Relaxed structures: Fm-3m K2O(111) on P21 Te2O5(100)

2 cells of K2O(111) on 1 of Te2O5(100), with [10-1] along [010]; the film is strained by +4.5% and +1.9% in the plane and −3.0% along its normal. The learned potential PET-MAD placed the film on the substrate, for up to three pairs of terminations. DFT then relaxed up to 6 Å on each side of the interface, with the rest of the substrate held and the rest of the film rigid, and the same atoms of each slab alone.

The interface (20 K, 50 O and 16 Te atoms), relaxed in r2SCAN+rVV10:
86
Lattice="4.6808 0 0 0 7.9026 0 0 0 51.84" pbc="T T F"
O 1.704 5.208 6.619
O 0.927 2.917 7.811
Te 1.797 4.562 8.278
Te 0.091 1.402 8.832
O 2.829 6.149 8.835
O 1.78 0.601 8.999
O 3.09 3.527 9.301
O 0.649 5.089 9.739
O 4.097 0.105 10.373
O 0.486 2.457 10.413
Te 2.425 7.148 10.417
Te 4.166 3.996 10.931
O 3.304 5.565 11.443
O 3.054 2.798 11.972
O 0.733 4.26 12.365
O 0.985 1.481 13.005
Te 1.836 3.074 13.444
O 2.779 4.661 13.946
Te 0.009 7.883 14.029
O 1.652 6.994 14.115
O 3.064 2.071 14.586
O 0.724 3.552 14.975
O 3.993 6.532 15.446
Te 2.35 5.642 15.531
O 0.438 0.962 15.615
Te 4.176 2.549 16.116
O 3.325 4.142 16.555
O 3.051 1.407 17.182
O 0.71 2.811 17.562
O 0.985 0.075 18.189
Te 1.836 1.668 18.628
O 2.779 3.255 19.129
Te 0.009 6.478 19.213
O 1.652 5.588 19.298
O 3.064 0.666 19.769
O 0.724 2.146 20.158
O 3.993 5.126 20.629
Te 2.35 4.237 20.715
O 0.438 7.459 20.798
Te 4.176 1.143 21.3
O 3.325 2.736 21.738
O 3.09 7.902 22.43
O 0.728 1.416 22.727
O 1.041 6.608 23.463
Te 1.85 0.33 23.851
O 2.723 1.994 24.269
O 1.139 4.081 24.341
Te 4.419 5.357 24.456
O 3.067 7.333 25.112
O 0.702 0.871 25.353
Te 1.974 2.909 25.762
O 3.454 4.103 25.804
O 0.422 6.16 26.096
Te 4.185 7.864 26.718
O 3.212 1.622 26.871
O 3.275 6.792 27.923
O 0.619 0.555 28.083
K 4.043 4.023 28.181
K 1.293 6.047 29.018
K 2.602 1.23 29.304
O 2.31 3.76 30.158
K 0.029 3.071 31.071
K 2.366 4.487 32.664
K 4.675 0.296 32.854
O 0.005 2.982 33.674
O 2.33 7.032 33.702
K 2.343 1.705 34.535
K 0.003 5.656 34.535
K 0.002 3.019 36.343
K 2.343 6.97 36.343
O 2.346 1.704 37.215
O 0.005 5.656 37.215
K 0.003 0.388 38.081
K 2.343 4.339 38.081
K 2.343 1.702 39.888
K 0.002 5.653 39.888
O 0.008 0.377 40.745
O 2.348 4.328 40.745
K 0.002 3.003 41.604
K 2.342 6.954 41.604
K 0.006 0.339 43.417
K 2.346 4.29 43.417
O 0.003 2.99 44.281
O 2.344 6.941 44.281
K 2.345 1.629 45.277
K 0.004 5.58 45.277

The strained slab of Fm-3m K2O(111) alone (20 K and 10 O atoms), relaxed in r2SCAN+rVV10:
30
Lattice="4.6808 0 0 0 7.9026 0 0 0 30.24" pbc="T T F"
K 2.334 1.766 7.111
K 4.674 5.717 7.111
O 4.674 0.415 8.054
O 2.333 4.366 8.054
K 4.673 3.052 8.908
K 2.333 7.003 8.908
K 4.673 0.392 10.719
K 2.333 4.343 10.719
O 4.673 3.021 11.581
O 2.333 6.972 11.581
K 2.332 1.696 12.444
K 4.673 5.647 12.444
K 4.672 3.009 14.252
K 2.332 6.961 14.252
O 2.335 1.695 15.124
O 4.675 5.646 15.124
K 4.673 0.378 15.99
K 2.332 4.33 15.99
K 2.332 1.692 17.798
K 4.672 5.644 17.798
O 4.678 0.367 18.655
O 2.337 4.319 18.655
K 4.672 2.993 19.513
K 2.331 6.945 19.513
K 4.676 0.329 21.326
K 2.336 4.28 21.326
O 4.673 2.98 22.19
O 2.333 6.932 22.19
K 2.334 1.619 23.187
K 4.674 5.571 23.187
